Relaxed surfaces of GeSnTe2 (P21/c)

Miller indices refer to the conventional cell with roughly a = 8.5 Å, b = 4.7 Å, c = 11.9 Å, beta = 90.3°. A slab's termination, or an adsorbate's site, needn't be the most stable one. Unless it was free, the lattice is the bulk crystal's, which may come from another functional.

A (111) slab (20 Ge, 20 Sn and 40 Te atoms), relaxed in r2SCAN+rVV10:
80
Lattice="9.7713 0 0 2.4057 12.6784 0 0 0 34.9682" pbc="T T F"
Ge 4.909 3.789 7.444
Sn 7.854 7.277 7.82
Te 5.074 6.455 7.981
Te 2.27 3.486 8.096
Sn 8.743 2.443 9.222
Ge 1.928 5.947 9.188
Te 10.541 12.02 9.618
Te 5.879 2.876 9.921
Te 9.004 5.572 9.875
Te 7.233 9.414 9.859
Ge 4.71 8.853 10.827
Sn 7.989 12.356 10.822
Sn 5.787 5.653 10.938
Ge 2.814 2.589 10.954
Te 4.334 11.498 11.374
Te 2.914 5.226 11.68
Te 11.229 8.742 11.666
Te 9.912 2.244 11.904
Ge 11.439 11.443 12.148
Sn 8.436 8.025 12.236
Ge 9.62 4.739 12.998
Sn 6.685 1.669 13.081
Te 8.206 10.773 13.495
Te 6.951 4.479 13.642
Te 5.079 8.193 13.587
Te 3.81 1.724 13.656
Ge 2.356 7.802 14.113
Sn 5.343 11.166 14.158
Sn 3.694 4.375 14.933
Ge 0.711 1.149 15.086
Te 2.091 10.229 15.388
Te 0.829 3.853 15.539
Te 9.018 7.378 15.607
Te 7.776 0.973 15.775
Ge 9.201 10.066 16.078
Sn 6.18 6.921 16.218
Sn 4.528 0.409 16.824
Ge 7.469 3.506 16.79
Te 5.976 9.607 17.359
Te 4.801 3.26 17.471
Te 2.839 6.783 17.497
Te 1.664 0.436 17.61
Sn 3.112 9.634 18.144
Ge 9.942 6.537 18.178
Sn 1.46 3.122 18.75
Ge 10.616 12.656 18.89
Te 9.636 9.07 19.193
Te 8.394 2.665 19.361
Te 6.811 6.189 19.429
Te 7.956 12.493 19.58
Ge 6.929 8.894 19.883
Sn 3.946 5.668 20.035
Sn 4.703 11.555 20.81
Ge 5.284 2.241 20.855
Te 10.461 5.564 21.326
Te 3.831 8.319 21.313
Te 2.562 1.85 21.381
Te 11.611 11.949 21.473
Sn 10.726 8.374 21.887
Ge 7.791 5.304 21.97
Sn 8.976 2.018 22.732
Ge 8.378 11.278 22.82
Te 7.5 7.799 23.064
Te 6.183 1.301 23.302
Te 4.726 4.817 23.288
Te 5.712 11.224 23.594
Sn 1.853 4.39 24.031
Ge 4.827 7.453 24.014
Ge 2.931 1.19 24.142
Sn 2.057 10.365 24.146
Te 1.762 7.167 25.047
Te 0.408 0.629 25.109
Te 8.407 4.471 25.093
Te 9.276 10.701 25.351
Sn 8.669 7.6 25.746
Ge 5.712 4.096 25.78
Te 5.37 6.557 26.872
Te 2.566 3.588 26.987
Sn 9.558 2.766 27.148
Ge 2.732 6.253 27.524

A (10-1) slab (8 Ge, 8 Sn and 16 Te atoms), relaxed in r2SCAN+rVV10:
32
Lattice="4.7079 0 0 0 14.8447 0 0 0 28.235" pbc="T T F"
Sn 1.809 6.101 8.345
Ge 0.749 13.643 8.337
Te 2.421 11.619 8.733
Te 2.427 0.888 8.914
Te 4.622 4.037 8.891
Te 4.616 8.318 8.991
Ge 1.74 2.982 10.588
Ge 3.057 6.95 10.703
Sn 0.52 10.651 10.684
Sn 4.066 14.13 10.664
Te 4.688 1.615 12.261
Te 2.418 8.991 12.335
Te 0.086 5.73 12.386
Te 2.294 13.038 12.645
Sn 2.787 4.141 13.966
Ge 0.486 7.915 14.012
Ge 4.222 11.716 14.223
Sn 1.921 0.646 14.269
Te 2.414 6.593 15.59
Te 4.622 13.901 15.849
Te 2.29 10.64 15.9
Te 0.02 3.171 15.974
Ge 1.651 12.681 17.532
Ge 2.968 1.804 17.647
Sn 0.642 5.501 17.571
Sn 4.188 8.98 17.551
Te 0.092 11.314 19.244
Te 0.086 0.75 19.344
Te 2.281 3.898 19.321
Te 2.287 8.012 19.502
Ge 3.959 5.989 19.898
Sn 2.899 13.53 19.89

A (211) slab (16 Ge, 16 Sn and 32 Te atoms), relaxed in r2SCAN+rVV10 with the first 32 atoms held:
64
Lattice="12.7268 0 0 3.5886 12.3957 0 0 0 24.8716" pbc="T T F"
Sn 12.731 8.17 10.21
Ge 6.399 8.41 10.211
Te 7.342 2.261 10.536
Te 9.161 8.464 10.514
Te 2.943 8.423 10.604
Te 1.062 2.206 10.68
Sn 10.265 1.822 10.801
Ge 3.841 2.041 10.884
Ge 3.231 11.134 10.918
Sn 9.533 11.353 11
Te 6.01 10.969 11.121
Te 4.129 4.752 11.198
Te 10.637 4.711 11.287
Te 12.456 10.915 11.265
Ge 13.399 4.765 11.591
Sn 7.068 5.005 11.592
Sn 9.248 7.39 13.28
Ge 2.916 7.631 13.281
Te 3.859 1.481 13.606
Te 5.678 7.684 13.584
Te 12.186 7.643 13.674
Te 10.305 1.426 13.75
Sn 6.782 1.042 13.871
Ge 13.085 1.262 13.954
Ge 12.475 10.354 13.987
Sn 6.05 10.574 14.07
Te 15.254 10.19 14.191
Te 13.373 3.973 14.268
Te 8.973 10.135 14.335
Te 7.154 3.932 14.357
Ge 9.916 3.985 14.661
Sn 3.585 4.226 14.662
Te 12.348 9.238 7.447
Te 6.227 9.202 7.543
Te 10.605 2.837 7.62
Sn 3.346 8.655 7.632
Te 4.347 2.952 7.706
Ge 9.64 8.991 7.748
Sn 13.512 2.734 7.771
Ge 7.067 2.997 7.867
Te 9.189 11.69 8.048
Te 15.714 11.575 8.17
Te 13.901 5.544 8.396
Te 7.409 5.612 8.38
Sn 10.325 5.563 8.444
Ge 6.465 11.78 8.376
Sn 12.832 11.968 8.384
Ge 3.895 5.447 8.523
Ge 12.42 6.948 16.348
Sn 5.99 6.832 16.428
Sn 3.483 0.428 16.488
Ge 9.85 0.616 16.495
Te 8.906 6.784 16.492
Te 2.414 6.852 16.475
Te 0.601 0.821 16.702
Te 7.126 0.706 16.823
Ge 9.248 9.399 17.005
Ge 6.675 3.405 17.123
Sn 2.804 9.662 17.1
Sn 12.97 3.741 17.239
Te 11.969 9.443 17.166
Te 10.089 3.194 17.329
Te 5.711 9.559 17.252
Te 3.967 3.158 17.424
